Relaxed surfaces of Ti3Pt4Sb4 (I-42m)

Miller indices refer to the conventional cell with roughly a = 6.2 Å, c = 12.2 Å. A slab's termination, or an adsorbate's site, needn't be the most stable one. Unless it was free, the lattice is the bulk crystal's, which may come from another functional.

A (301) slab (24 Pt, 24 Sb and 18 Ti atoms), relaxed in r2SCAN+rVV10 with the first 29 atoms held:
66
Lattice="6.1877 0 0 -3.0939 18.4621 0 0 0 28.2303" pbc="T T F"
Ti 0 8.453 11.573
Sb 3.094 8.677 11.611
Pt 4.752 0.768 11.949
Sb 0 11.444 12.082
Pt 1.658 3.658 12.215
Sb 3.094 14.211 12.552
Ti 0 14.435 12.59
Pt 4.53 6.786 12.747
Sb 0 17.425 13.098
Ti 3.094 17.425 13.098
Pt 1.436 9.602 13.45
Ti 3.094 1.954 13.607
Sb 0 2.177 13.645
Pt -1.436 12.73 13.982
Sb 3.094 4.944 14.115
Pt 1.658 15.621 14.248
Sb 0 7.712 14.586
Ti 3.094 7.935 14.623
Pt 1.436 0.286 14.78
Ti 0 10.926 15.132
Sb 3.094 10.926 15.132
Pt 4.53 3.102 15.484
Ti 3.094 13.916 15.64
Sb 0 14.139 15.678
Pt 1.658 6.23 16.015
Sb 3.094 16.907 16.149
Pt -1.436 9.121 16.282
Sb 3.094 1.212 16.619
Ti 0 1.435 16.657
Pt 1.375 10.515 7.615
Sb 3.383 6.127 8.162
Pt -1.491 13.827 8.173
Sb -0.213 8.576 8.389
Ti 3.064 8.915 8.617
Sb 3.052 11.982 9.014
Ti -0.034 11.992 9.111
Pt 4.568 4.167 9.53
Sb 0.183 15.365 9.477
Ti 3.058 15.114 9.644
Pt 1.605 7.27 9.942
Sb 3.12 17.947 10.027
Pt -1.437 10.166 10.195
Sb 3.003 2.183 10.387
Ti 0.034 2.33 10.581
Pt 1.408 13.304 10.735
Sb 0.032 5.445 11.106
Ti 3.096 5.441 11.058
Pt -1.592 16.102 11.432
Pt 1.504 12.248 16.797
Sb 0.048 4.427 17.183
Ti 3.129 4.454 17.163
Pt -1.681 15.043 17.496
Ti 0.032 7.551 17.638
Sb 2.929 7.757 17.856
Pt 1.647 18.179 18.021
Sb 0.026 10.402 18.197
Pt 1.658 2.613 18.285
Pt 4.603 5.882 18.644
Ti -0.03 13.242 18.583
Sb 3.287 12.977 18.751
Ti 3.052 16.363 19.107
Sb -0.043 16.368 19.227
Ti 3.064 0.931 19.552
Sb 5.94 1.37 19.869
Pt 1.611 14.512 20.051
Pt -1.755 17.869 20.565

A (321) slab (28 Pt, 28 Sb and 21 Ti atoms), relaxed in r2SCAN+rVV10 with the first 30 atoms held:
77
Lattice="7.4802 0 0 2.1638 18.2754 0 0 0 26.7865" pbc="T T F"
Pt 6.01 15.17 11.315
Ti 2.362 6.891 11.365
Sb 3.443 16.029 11.365
Pt 7.367 7.59 11.537
Sb 5.006 8.743 11.822
Ti 5.904 17.752 11.79
Pt 1.287 0.415 11.86
Sb 6.201 1.199 12.215
Pt 4.624 11.282 12.448
Ti 1.181 2.922 12.639
Sb 2.079 11.931 12.608
Pt 6.208 3.785 13.014
Sb 3.641 4.645 13.064
Ti 4.723 13.782 13.064
Pt 2.248 14.481 13.236
Ti 6.102 6.367 13.489
Sb 7.367 15.634 13.521
Pt 3.648 7.306 13.559
Sb 1.082 8.09 13.914
Pt 6.986 18.173 14.147
Sb 2.277 0.547 14.307
Ti 3.542 9.813 14.339
Pt 8.569 10.676 14.713
Ti 4.921 2.398 14.764
Sb 6.003 11.536 14.764
Pt 2.446 3.096 14.936
Sb 7.565 4.249 15.22
Ti 8.463 13.259 15.188
Pt 6.01 14.197 15.258
Sb 3.443 14.981 15.613
Sb 4.496 9.5 7.176
Pt 7.037 8.855 7.54
Sb 6.038 2.256 7.882
Pt 1.088 1.561 8.014
Ti 7.165 11.22 8.16
Sb 2.113 13.019 8.189
Pt 4.669 11.941 8.304
Ti 1.045 3.976 8.575
Sb 3.445 5.645 8.637
Pt 6.028 4.818 8.756
Sb 6.977 16.487 9.085
Ti 5.998 7.355 9.245
Pt 1.997 15.621 9.17
Pt 3.665 8.238 9.564
Ti 9.616 18.256 9.642
Sb 1.121 9.064 9.672
Pt 5.087 0.719 9.899
Sb 2.704 1.822 10.064
Ti 3.507 10.828 10.079
Pt 8.491 11.724 10.24
Sb 5.95 12.624 10.534
Pt 2.247 4.372 10.788
Ti 8.45 14.279 10.906
Sb 7.212 5.076 10.975
Pt 7.178 6.745 15.825
Sb 4.68 7.477 15.942
Ti 5.838 16.727 16.022
Pt 3.357 17.557 16.303
Ti 7.274 9.184 16.422
Sb 6.172 0.262 16.462
Pt 4.795 10.019 16.625
Ti 1.25 1.857 16.947
Pt 6.227 2.877 16.973
Sb 2.411 11.177 17.053
Pt 1.85 13.78 17.395
Sb 3.595 3.454 17.475
Ti 7.064 11.85 17.473
Ti 5.981 5.322 17.624
Pt 3.488 6.153 17.721
Sb 6.848 14.468 18.028
Ti 2.021 16.279 17.989
Pt 6.937 17.08 18.145
Sb 0.924 6.752 18.36
Ti 3.436 8.601 18.378
Pt 8.484 9.446 18.49
Sb 4.359 17.92 18.726
Sb 5.875 10.048 19.148

A (305) slab (28 Pt, 28 Sb and 21 Ti atoms), relaxed in r2SCAN+rVV10 with the first 29 atoms held:
77
Lattice="6.1877 0 0 -3.0939 23.8868 0 0 0 25.4656" pbc="T T F"
Sb 0 10.769 10.739
Pt 1.436 12.974 10.729
Ti 3.094 10.942 10.886
Pt 1.658 8.765 11.212
Pt 1.658 4.488 11.346
Sb 0 6.627 11.279
Ti 3.094 6.627 11.279
Ti 3.094 2.311 11.672
Pt 1.436 0.279 11.829
Sb 0 2.484 11.819
Sb 3.094 21.883 12.065
Sb 3.094 17.396 12.311
Pt -1.658 19.601 12.301
Ti 0 17.568 12.458
Pt -1.436 15.392 12.784
Pt -1.436 11.114 12.918
Ti 0 13.253 12.851
Sb 3.094 13.253 12.851
Ti 0 8.938 13.244
Pt 4.53 6.905 13.401
Sb 3.094 9.111 13.39
Sb 3.094 4.623 13.636
Sb 3.094 0.135 13.883
Pt 4.53 2.34 13.872
Ti 0 0.308 14.029
Sb 0 19.88 14.422
Ti 3.094 19.88 14.422
Pt 1.658 22.018 14.355
Pt 1.658 17.741 14.489
Sb 2.953 21.389 7.402
Sb 0.28 2.054 7.538
Pt -1.672 23.542 7.747
Ti -0.052 21.482 7.83
Sb 2.925 17.243 7.955
Pt -1.513 19.394 8.127
Sb 2.823 13.145 8.322
Ti -0.118 17.28 8.263
Ti -0.16 13.079 8.683
Pt -1.596 15.197 8.656
Pt 4.412 11.049 8.834
Sb 2.975 4.104 9.025
Sb 3.267 8.608 8.999
Ti -0.017 4.208 9.334
Pt 4.518 6.273 9.28
Pt 4.712 2.136 9.666
Sb 0.022 23.87 9.734
Ti 3.078 23.859 9.705
Pt 1.644 21.728 9.768
Ti 3.058 19.571 10.081
Pt 1.415 17.56 10.271
Sb -0.021 19.755 10.257
Sb 0.107 15.28 10.579
Ti 3.05 15.523 14.815
Pt 1.402 13.525 14.996
Sb -0.01 15.756 14.992
Sb 0.086 11.218 15.134
Sb -0.039 6.749 15.447
Pt 1.403 8.941 15.432
Ti 3.035 6.925 15.615
Pt 1.626 4.758 15.9
Pt 1.67 0.459 16.036
Sb 0.02 2.569 16.031
Ti 3.084 2.642 15.971
Ti -0.004 22.282 16.323
Pt -1.682 20.246 16.412
Sb 3.304 17.899 16.676
Sb 2.978 22.412 16.721
Pt -1.809 15.455 16.873
Ti -0.191 13.422 17.028
Pt 4.571 11.3 17.058
Ti -0.133 9.217 17.442
Sb 2.804 13.351 17.393
Pt 4.629 7.123 17.567
Ti -0.095 5.022 17.808
Sb 2.897 9.265 17.758
Pt 4.483 3.135 17.967
Sb 2.822 5.164 18.327

A (001) slab (16 Pt, 16 Sb and 12 Ti atoms), relaxed in r2SCAN+rVV10:
44
Lattice="6.1877 0 0 0 12.3754 0 0 0 26.834" pbc="T T F"
Sb 5.817 9.577 7.372
Sb 3.249 12.262 7.352
Ti 6.146 12.3 7.45
Pt 4.863 1.38 9.004
Pt 4.707 7.799 8.993
Pt 1.433 10.984 8.965
Pt 1.464 4.669 9.053
Sb 3.179 3.045 10.093
Sb 3.017 9.289 10.184
Ti 3.118 0.003 10.396
Ti 0.042 3.082 10.402
Ti 3.06 6.152 10.387
Ti 6.183 9.289 10.36
Sb 6.118 6.201 10.462
Sb 0.039 12.359 10.725
Pt 1.695 1.676 11.848
Pt 4.522 4.533 11.818
Pt 1.634 7.793 11.819
Pt 4.517 10.68 11.845
Sb 0 3.121 13.417
Ti 3.094 3.116 13.417
Sb 3.094 6.175 13.417
Sb 0 9.226 13.417
Ti 3.094 9.225 13.417
Sb 3.094 12.357 13.417
Pt 4.493 1.676 14.986
Pt 1.666 4.533 15.016
Pt 4.554 7.793 15.015
Pt 1.671 10.68 14.989
Sb 6.149 12.359 16.109
Ti 3.07 0.003 16.438
Ti 6.146 3.082 16.432
Sb 0.07 6.201 16.372
Ti 3.128 6.152 16.447
Ti 0.005 9.289 16.474
Sb 3.17 9.289 16.65
Sb 3.009 3.045 16.741
Pt 1.324 1.38 17.83
Pt 4.724 4.669 17.781
Pt 1.481 7.799 17.841
Pt 4.754 10.984 17.869
Ti 0.042 12.3 19.384
Sb 0.371 9.577 19.462
Sb 2.938 12.262 19.482

A (101) slab (24 Pt, 24 Sb and 18 Ti atoms), relaxed in r2SCAN+rVV10 with the first 28 atoms held:
66
Lattice="6.1877 0 0 0 13.6207 0 0 0 31.2371" pbc="T T F"
Pt 1.436 0.761 12.106
Pt 4.53 7.571 12.106
Sb 3.094 5.405 12.862
Sb 0 12.215 12.862
Pt 4.53 3.238 13.618
Pt 1.436 10.049 13.618
Sb 3.094 1.095 14.138
Sb 0 7.905 14.138
Ti 0 1.297 14.24
Ti 3.094 8.107 14.24
Pt 1.658 6.065 15.06
Pt 4.752 12.875 15.06
Sb 0 3.999 15.619
Ti 3.094 3.999 15.619
Ti 0 10.81 15.619
Sb 3.094 10.81 15.619
Pt 1.658 1.934 16.177
Pt 4.752 8.744 16.177
Ti 0 6.702 16.997
Ti 3.094 13.512 16.997
Sb 0 0.093 17.1
Sb 3.094 6.904 17.1
Pt 4.53 4.76 17.619
Pt 1.436 11.571 17.619
Sb 3.094 2.594 18.375
Sb 0 9.404 18.375
Pt 4.53 0.427 19.131
Pt 1.436 7.238 19.131
Sb 0.321 1.561 7.538
Pt 4.514 5.922 8.258
Pt 1.438 12.87 8.277
Sb 6.1 10.666 8.439
Sb 2.905 3.806 8.483
Ti 6.116 4.066 8.827
Ti 3.096 10.854 8.81
Pt 4.704 2.091 9.584
Pt 1.686 8.906 9.559
Ti 3.098 6.812 10.119
Sb 0.035 6.855 10.072
Sb 3.131 13.61 10.146
Ti 6.18 13.606 10.104
Pt 1.656 4.751 10.665
Pt 4.764 11.537 10.658
Ti 3.077 2.723 11.48
Ti 6.184 9.527 11.459
Sb 0.005 2.905 11.613
Sb 3.108 9.711 11.6
Sb 0.014 5.098 19.637
Sb 3.099 11.904 19.624
Ti 3.09 5.282 19.778
Ti 6.171 12.086 19.757
Pt 1.67 3.272 20.579
Pt 4.75 10.058 20.572
Sb 0.037 1.199 21.091
Ti 3.086 1.203 21.133
Ti 0.004 7.997 21.118
Sb 3.129 7.954 21.165
Pt 4.78 5.903 21.678
Pt 1.61 12.718 21.653
Ti 0.002 3.955 22.427
Ti 3.022 10.743 22.411
Sb 3.006 4.143 22.798
Sb 5.999 11.003 22.755
Pt 4.532 1.939 22.96
Pt 1.421 8.887 22.979
Sb 3.415 13.248 23.699

A (102) slab (32 Pt, 32 Sb and 24 Ti atoms), relaxed in r2SCAN+rVV10 with the first 26 atoms held:
88
Lattice="6.1877 0 0 0 17.3317 0 0 0 30.1857" pbc="T T F"
Sb 0 10.778 12.006
Pt 1.658 17.088 11.971
Sb 3.094 8.251 13.848
Pt 4.752 1.941 13.882
Ti 0 4.077 14.01
Sb 3.094 4.077 14.01
Ti 0 8.41 14.01
Pt 4.53 10.448 14.038
Sb 3.094 12.743 14.01
Pt 4.53 15.037 13.982
Ti 0 17.076 14.01
Pt 4.752 6.213 14.137
Sb 3.094 17.234 14.172
Pt 1.658 8.398 16.048
Sb 0 14.708 16.014
Pt 1.436 4.162 16.148
Sb 0 1.868 16.176
Ti 3.094 6.201 16.176
Sb 0 10.534 16.176
Ti 3.094 10.534 16.176
Ti 3.094 14.867 16.176
Pt 1.436 16.905 16.204
Sb 0 6.359 16.338
Pt 1.658 12.67 16.303
Sb 3.094 3.833 18.18
Pt 4.752 14.854 18.215
Sb 6.047 6.176 7.141
Sb 6.01 2.028 7.339
Sb 5.912 15.253 7.309
Ti 2.979 2.036 7.643
Ti 3.053 6.234 7.569
Sb 0.239 10.651 7.611
Pt 1.303 13.11 7.632
Pt 1.584 4.144 7.695
Pt 1.432 8.278 7.671
Ti 2.915 15.154 7.662
Pt 1.491 17.26 7.838
Pt 4.735 6.337 9.534
Sb 3.103 12.638 9.474
Pt 4.5 2.144 9.678
Ti 6.148 4.158 9.656
Ti 0.004 8.444 9.658
Sb 3.13 8.487 9.685
Ti 6.156 12.859 9.668
Pt 4.502 14.867 9.674
Pt 4.775 10.615 9.78
Sb 3.19 17.18 9.765
Sb 3.065 4.329 9.853
Sb 0.003 1.804 11.679
Pt 1.675 12.811 11.695
Sb 6.176 6.287 11.836
Pt 1.442 8.581 11.813
Ti 3.097 10.619 11.838
Ti 3.092 14.935 11.841
Sb 6.187 14.953 11.822
Ti 3.08 1.971 11.872
Pt 1.426 4.001 11.881
Ti 0.003 3.991 18.348
Sb 3.082 8.324 18.35
Pt 4.52 10.609 18.304
Ti 6.174 12.64 18.314
Ti 6.186 17.007 18.344
Pt 4.536 6.03 18.373
Sb 3.093 16.989 18.364
Pt 4.769 1.799 18.49
Sb 3.097 12.807 18.507
Sb 6.159 10.282 20.333
Pt 1.681 3.995 20.406
Sb 0.096 14.762 20.42
Ti 3.063 1.751 20.518
Sb 0.036 6.124 20.501
Ti 3.098 6.166 20.528
Ti 3.054 10.452 20.529
Pt 1.406 12.467 20.508
Pt 1.408 17.075 20.511
Sb 0.009 1.972 20.712
Pt 1.642 8.274 20.652
Pt 4.585 14.682 22.348
Pt 4.526 6.332 22.515
Pt 4.678 10.467 22.491
Ti 6.073 12.575 22.543
Ti 6.009 16.788 22.524
Pt 4.397 1.501 22.554
Sb 3.333 3.959 22.575
Ti 6.147 8.376 22.617
Sb 2.916 12.582 22.847
Sb 2.819 16.689 22.877
Sb 2.953 8.434 23.045

A (001) slab with Pt4Sb6Ti2 beyond the crystal's formula (8 Pt, 10 Sb and 5 Ti atoms), relaxed in r2SCAN+rVV10:
23
Lattice="6.1877 0 0 0 6.1877 0 0 0 26.834" pbc="T T F"
Sb 0.493 3.581 7.522
Sb 2.596 5.682 7.528
Pt 1.479 1.497 8.917
Pt 4.69 4.712 8.919
Sb 3.105 3.083 10.166
Ti 3.09 0 10.405
Ti 0.003 3.1 10.404
Sb 6.186 0.004 10.505
Pt 4.541 1.651 11.821
Pt 1.66 4.532 11.825
Sb 0 3.104 13.417
Ti 3.094 3.089 13.417
Sb 3.094 6.186 13.417
Pt 1.647 1.651 15.013
Pt 4.527 4.532 15.009
Sb 0.002 0.004 16.329
Ti 3.098 0 16.429
Ti 6.185 3.1 16.43
Sb 3.083 3.083 16.668
Pt 4.709 1.497 17.917
Pt 1.498 4.712 17.915
Sb 5.694 3.581 19.312
Sb 3.592 5.682 19.306

A (001) slab with Pt4Sb10Ti beyond the crystal's formula (16 Pt, 22 Sb and 10 Ti atoms), relaxed in r2SCAN+rVV10:
48
Lattice="6.1877 0 0 0 12.3754 0 0 0 32.4481" pbc="T T F"
Sb 0.088 0.094 9.876
Sb 3.066 0.086 10.129
Sb 0.11 3.084 10.18
Sb 0.387 8.793 10.269
Sb 2.527 6.758 10.356
Pt 4.686 1.541 11.731
Pt 1.623 4.623 11.739
Pt 4.537 7.774 11.726
Pt 1.509 10.855 11.693
Sb 6.165 6.198 12.983
Ti 3.091 0.002 13.144
Ti 0.052 3.108 13.16
Ti 3.1 6.191 13.219
Ti 6.156 9.264 13.167
Sb 6.186 12.36 13.161
Sb 3.145 3.085 13.258
Sb 3.046 9.317 13.263
Pt 1.494 1.471 14.632
Pt 4.759 4.733 14.622
Pt 1.436 7.634 14.624
Pt 4.695 10.901 14.643
Ti 0 0 16.224
Sb 3.092 0 16.224
Sb 0.008 3.09 16.223
Ti 0.008 6.188 16.224
Sb 3.098 6.188 16.224
Sb 0.008 9.285 16.225
Pt 4.696 1.474 17.805
Pt 1.436 4.741 17.825
Pt 4.759 7.642 17.826
Pt 1.494 10.905 17.817
Sb 3.047 3.058 19.185
Ti 3.1 6.184 19.229
Sb 3.145 9.291 19.19
Sb 6.186 0.016 19.288
Ti 6.156 3.112 19.281
Ti 0.051 9.267 19.288
Ti 3.092 12.374 19.304
Sb 6.165 6.178 19.465
Pt 4.537 4.601 20.721
Pt 1.623 7.752 20.71
Pt 4.686 10.835 20.717
Pt 1.51 1.52 20.755
Sb 2.532 5.619 22.094
Sb 0.391 3.585 22.177
Sb 0.101 9.285 22.268
Sb 3.069 12.294 22.32
Sb 0.094 12.277 22.571

A (001) slab with Sb6 beyond the crystal's formula (16 Pt, 22 Sb and 12 Ti atoms, net moment 0.1 μB), relaxed in r2SCAN+rVV10:
50
Lattice="6.1877 0 0 0 12.3754 0 0 0 32.4481" pbc="T T F"
Sb 5.768 12.047 9.784
Sb 2.901 0.199 10.081
Sb 6.091 3.274 10.135
Sb 6.15 9.206 10.125
Ti 3.127 3.121 10.245
Sb 3.487 5.852 10.177
Pt 4.62 1.593 11.744
Pt 4.599 7.722 11.743
Pt 1.473 10.897 11.674
Pt 1.691 4.462 11.803
Sb 0.055 6.162 12.993
Sb 6.179 0.025 13.145
Ti 6.157 9.265 13.104
Ti 0.033 3.093 13.213
Ti 3.125 6.166 13.175
Sb 3.048 9.307 13.17
Ti 3.068 12.366 13.153
Sb 3.165 3.055 13.469
Pt 1.478 7.649 14.587
Pt 4.681 10.902 14.601
Pt 1.469 1.457 14.682
Pt 4.798 4.746 14.66
Sb 3.101 0 16.224
Ti 6.149 0 16.224
Ti 0.062 6.188 16.224
Sb 3.117 6.188 16.224
Sb 0.013 9.283 16.162
Sb 0.013 3.092 16.286
Pt 4.681 1.474 17.847
Pt 4.798 7.629 17.788
Pt 1.469 10.918 17.767
Pt 1.478 4.726 17.861
Sb 3.165 9.32 18.979
Ti 0.033 9.283 19.235
Ti 3.068 0.009 19.295
Sb 3.048 3.069 19.278
Ti 6.157 3.111 19.344
Ti 3.125 6.209 19.273
Sb 6.179 12.35 19.303
Sb 0.055 6.214 19.455
Pt 1.691 7.914 20.645
Pt 4.599 4.653 20.705
Pt 4.62 10.783 20.704
Pt 1.473 1.478 20.774
Ti 3.127 9.254 22.203
Sb 6.15 3.17 22.323
Sb 3.487 6.524 22.272
Sb 6.091 9.102 22.313
Sb 2.901 12.176 22.367
Sb 5.768 0.329 22.664

A (001) slab with Sb2Ti beyond the crystal's formula (8 Pt, 10 Sb and 7 Ti atoms), relaxed in r2SCAN+rVV10:
25
Lattice="6.1877 0 0 0 6.1877 0 0 0 26.834" pbc="T T F"
Sb 3.094 0 7.29
Sb 0 3.094 7.29
Ti 0 0 7.446
Pt 1.428 1.428 8.945
Pt 4.76 4.76 8.945
Sb 3.094 3.094 10.155
Ti 3.094 0 10.367
Ti 0 3.094 10.367
Sb 0 0 10.652
Pt 4.527 1.661 11.829
Pt 1.661 4.527 11.829
Sb 3.094 0 13.417
Sb 0 3.094 13.417
Ti 3.094 3.094 13.417
Pt 1.661 1.661 15.005
Pt 4.527 4.527 15.005
Sb 0 0 16.182
Ti 3.094 0 16.467
Ti 0 3.094 16.467
Sb 3.094 3.094 16.679
Pt 4.76 1.428 17.889
Pt 1.428 4.76 17.889
Ti 0 0 19.388
Sb 3.094 0 19.544
Sb 0 3.094 19.544

A (001) slab with Sb4 beyond the crystal's formula (16 Pt, 20 Sb and 12 Ti atoms), relaxed in r2SCAN+rVV10:
48
Lattice="6.1877 0 0 0 12.3754 0 0 0 26.834" pbc="T T F"
Sb 5.796 3.414 7.388
Sb 3.094 6.188 7.37
Sb 0.392 8.961 7.388
Sb 3.094 0 7.451
Ti 0 6.188 7.452
Pt 4.655 1.537 8.886
Pt 1.533 10.838 8.886
Pt 1.405 4.783 8.991
Pt 4.783 7.592 8.991
Sb 3.051 3.11 10.186
Sb 3.136 9.266 10.186
Ti 3.094 0 10.336
Sb 0 0 10.439
Ti 6.171 3.104 10.371
Ti 3.094 6.188 10.405
Ti 0.016 9.271 10.371
Sb 0 6.188 10.726
Pt 1.616 1.645 11.804
Pt 4.572 10.73 11.804
Pt 4.497 4.52 11.856
Pt 1.69 7.855 11.856
Sb 3.094 0 13.368
Ti 3.042 3.094 13.417
Sb 6.169 3.094 13.417
Sb 0.019 9.282 13.417
Ti 3.146 9.282 13.417
Sb 3.094 6.188 13.466
Pt 4.497 1.668 14.978
Pt 1.616 4.543 15.03
Pt 4.572 7.833 15.03
Pt 1.69 10.708 14.978
Sb 0 0 16.108
Ti 3.094 0 16.429
Sb 0 6.188 16.395
Ti 6.171 3.083 16.463
Ti 3.094 6.188 16.498
Ti 0.016 9.292 16.463
Sb 3.051 3.078 16.648
Sb 3.136 9.298 16.648
Pt 1.405 1.405 17.843
Pt 4.783 10.971 17.843
Pt 4.655 4.65 17.948
Pt 1.533 7.725 17.948
Ti 0 0 19.382
Sb 5.796 2.773 19.446
Sb 3.094 6.188 19.383
Sb 0.392 9.602 19.446
Sb 3.094 0 19.464

A (001) slab with Pt2Sb6Ti2 beyond the crystal's formula (18 Pt, 22 Sb and 14 Ti atoms), relaxed in r2SCAN+rVV10:
54
Lattice="6.1877 0 0 0 12.3754 0 0 0 33.354" pbc="T T F"
Sb 5.025 11.139 8.736
Sb 3.084 0.225 10.472
Sb 0.007 3.164 10.547
Sb 3.168 6.102 10.538
Sb 0.269 9.13 10.463
Ti 0.16 0.157 10.672
Ti 0 6.078 10.686
Pt 4.106 10.211 11.09
Pt 4.784 1.475 12.2
Pt 1.484 4.764 12.232
Pt 4.802 7.599 12.191
Pt 1.505 10.927 12.161
Sb 3.135 3.104 13.445
Sb 3.145 9.269 13.486
Ti 0.042 3.101 13.634
Ti 3.142 6.188 13.63
Ti 0.042 9.297 13.58
Ti 3.16 12.367 13.594
Sb 0.057 12.37 13.845
Sb 0.035 6.194 13.91
Pt 1.7 1.641 15.077
Pt 4.574 4.536 15.104
Pt 1.685 7.84 15.101
Pt 4.594 10.726 15.093
Sb 0.051 3.094 16.677
Ti 3.129 3.094 16.677
Sb 3.137 6.191 16.688
Sb 0.048 9.282 16.677
Ti 3.152 9.282 16.677
Sb 3.137 12.372 16.666
Pt 4.574 1.652 18.251
Pt 1.7 4.547 18.277
Pt 4.594 7.837 18.261
Pt 1.685 10.724 18.253
Sb 0.035 12.369 19.444
Sb 0.057 6.193 19.509
Ti 3.142 0 19.724
Ti 0.042 3.087 19.72
Ti 3.16 6.196 19.76
Ti 0.042 9.266 19.774
Sb 3.135 3.083 19.909
Sb 3.145 9.294 19.868
Pt 1.484 1.424 21.122
Pt 4.784 4.713 21.154
Pt 1.505 7.636 21.193
Pt 4.802 10.964 21.163
Pt 4.106 8.352 22.264
Ti 0 0.11 22.668
Ti 0.16 6.03 22.682
Sb 3.168 0.086 22.816
Sb 0.007 3.023 22.807
Sb 3.084 5.963 22.882
Sb 0.269 9.433 22.891
Sb 5.025 7.424 24.618

A (001) slab with Pt2Sb4Ti2 beyond the crystal's formula (18 Pt, 20 Sb and 14 Ti atoms), relaxed in r2SCAN+rVV10:
52
Lattice="6.1877 0 0 0 12.3754 0 0 0 30.0069" pbc="T T F"
Pt 4.708 4.677 8.078
Sb 0.234 2.873 8.867
Sb 2.91 6.397 8.86
Sb 6.057 9.411 8.893
Sb 3.2 12.25 8.896
Ti 6.165 6.202 9.007
Ti 6.164 12.323 9.026
Pt 1.432 4.721 10.519
Pt 4.716 7.665 10.513
Pt 1.444 10.961 10.54
Pt 4.778 1.388 10.551
Sb 3.117 3.085 11.729
Sb 3.081 9.297 11.772
Ti 3.084 6.183 11.931
Ti 3.106 0.006 11.976
Ti 0.009 3.077 11.952
Ti 6.183 9.295 11.953
Sb 6.176 6.196 12.176
Sb 0.02 12.368 12.27
Pt 1.68 1.667 13.425
Pt 4.54 4.531 13.397
Pt 1.644 7.839 13.404
Pt 4.526 10.717 13.435
Sb 3.097 0.003 15.027
Sb 0.008 3.094 15.003
Ti 3.119 3.094 15.003
Sb 3.097 6.184 14.98
Ti 3.076 9.282 15.003
Sb 6.187 9.282 15.003
Pt 4.54 1.657 16.61
Pt 1.68 4.521 16.582
Pt 4.526 7.846 16.572
Pt 1.644 10.724 16.603
Sb 0.02 6.195 17.736
Sb 6.176 12.367 17.831
Ti 3.106 6.182 18.031
Ti 3.084 0.005 18.076
Ti 0.009 3.11 18.055
Ti 6.183 9.268 18.054
Sb 3.081 9.266 18.235
Sb 3.117 3.103 18.278
Pt 1.432 1.467 19.488
Pt 4.778 4.8 19.456
Pt 1.444 7.602 19.467
Pt 4.716 10.898 19.494
Ti 6.164 6.24 20.981
Ti 6.165 12.361 21
Sb 0.234 3.315 21.14
Sb 3.2 6.314 21.111
Sb 6.057 9.152 21.114
Sb 2.91 12.166 21.147
Pt 4.708 1.511 21.929

A (001) slab with Pt2Sb8Ti3 beyond the crystal's formula (14 Pt, 20 Sb and 12 Ti atoms, net moment 0.9 μB), relaxed in r2SCAN+rVV10:
46
Lattice="6.1877 0 0 0 12.3754 0 0 0 26.834" pbc="T T F"
Sb 2.425 0.526 7.522
Sb 2.898 6.555 7.465
Sb 0.673 8.61 7.53
Sb 0.27 2.707 7.58
Ti 0.769 5.285 8.405
Pt 1.499 10.804 8.903
Pt 4.431 1.586 8.973
Pt 4.935 7.403 8.985
Sb 2.767 3.299 10.068
Sb 3.211 9.212 10.097
Ti 3.028 6.162 10.345
Sb 6.08 12.359 10.329
Ti 3.002 0.022 10.384
Ti 5.957 3.111 10.415
Ti 0.043 9.219 10.393
Sb 0.006 6.082 10.879
Pt 1.498 1.664 11.766
Pt 4.537 10.721 11.775
Pt 4.335 4.509 11.892
Pt 1.709 7.87 11.86
Sb 3.001 12.373 13.32
Ti 2.874 3.094 13.417
Sb 6.034 3.094 13.417
Sb 0.009 9.282 13.417
Ti 3.148 9.282 13.417
Sb 3.001 6.191 13.514
Pt 4.335 1.679 14.942
Pt 1.709 10.693 14.974
Pt 1.498 4.523 15.069
Pt 4.537 7.842 15.059
Sb 0.006 0.106 15.955
Ti 5.957 3.076 16.419
Ti 3.002 6.166 16.45
Ti 0.043 9.344 16.441
Ti 3.028 0.026 16.489
Sb 6.08 6.204 16.505
Sb 3.211 9.351 16.737
Sb 2.767 2.888 16.766
Pt 4.935 11.16 17.849
Pt 4.431 4.601 17.861
Pt 1.499 7.76 17.932
Ti 0.769 0.902 18.429
Sb 0.27 3.481 19.254
Sb 2.425 5.662 19.312
Sb 0.673 9.954 19.305
Sb 2.898 12.008 19.369

A (001) slab with Sb6Ti2 beyond the crystal's formula (16 Pt, 22 Sb and 14 Ti atoms, net moment 3 μB), relaxed in r2SCAN+rVV10:
52
Lattice="6.1877 0 0 0 12.3754 0 0 0 32.4481" pbc="T T F"
Sb 0 0 9.846
Sb 3.094 0 9.952
Sb 6.139 3.238 10.05
Sb 0.049 9.137 10.05
Sb 3.094 6.188 10.087
Ti 3.257 3.304 10.213
Ti 2.931 9.071 10.213
Pt 4.628 1.548 11.7
Pt 1.559 10.827 11.7
Pt 1.652 4.536 11.782
Pt 4.536 7.84 11.782
Sb 0 6.188 12.978
Sb 0 0 13.126
Ti 3.094 0 13.144
Ti 0.011 3.107 13.158
Ti 3.094 6.188 13.166
Ti 6.177 9.268 13.158
Sb 3.144 3.064 13.364
Sb 3.044 9.312 13.364
Pt 1.478 1.46 14.639
Pt 4.753 4.736 14.628
Pt 1.435 7.639 14.628
Pt 4.71 10.915 14.639
Ti 0 0 16.224
Sb 3.094 0 16.224
Sb 0 3.093 16.224
Ti 0 6.188 16.224
Sb 3.094 6.188 16.224
Sb 0 9.282 16.224
Pt 4.71 1.46 17.809
Pt 1.435 4.736 17.82
Pt 4.753 7.639 17.82
Pt 1.478 10.915 17.809
Sb 3.044 3.064 19.084
Sb 3.144 9.312 19.084
Sb 0 0 19.322
Ti 3.094 0 19.304
Ti 6.177 3.107 19.291
Ti 3.094 6.188 19.282
Ti 0.011 9.268 19.291
Sb 0 6.188 19.47
Pt 1.559 1.548 20.748
Pt 4.536 4.536 20.666
Pt 1.652 7.84 20.666
Pt 4.628 10.827 20.748
Ti 2.931 3.304 22.235
Ti 3.257 9.071 22.235
Sb 0.049 3.238 22.398
Sb 3.094 6.188 22.361
Sb 6.139 9.137 22.398
Sb 3.094 0 22.496
Sb 0 0 22.602
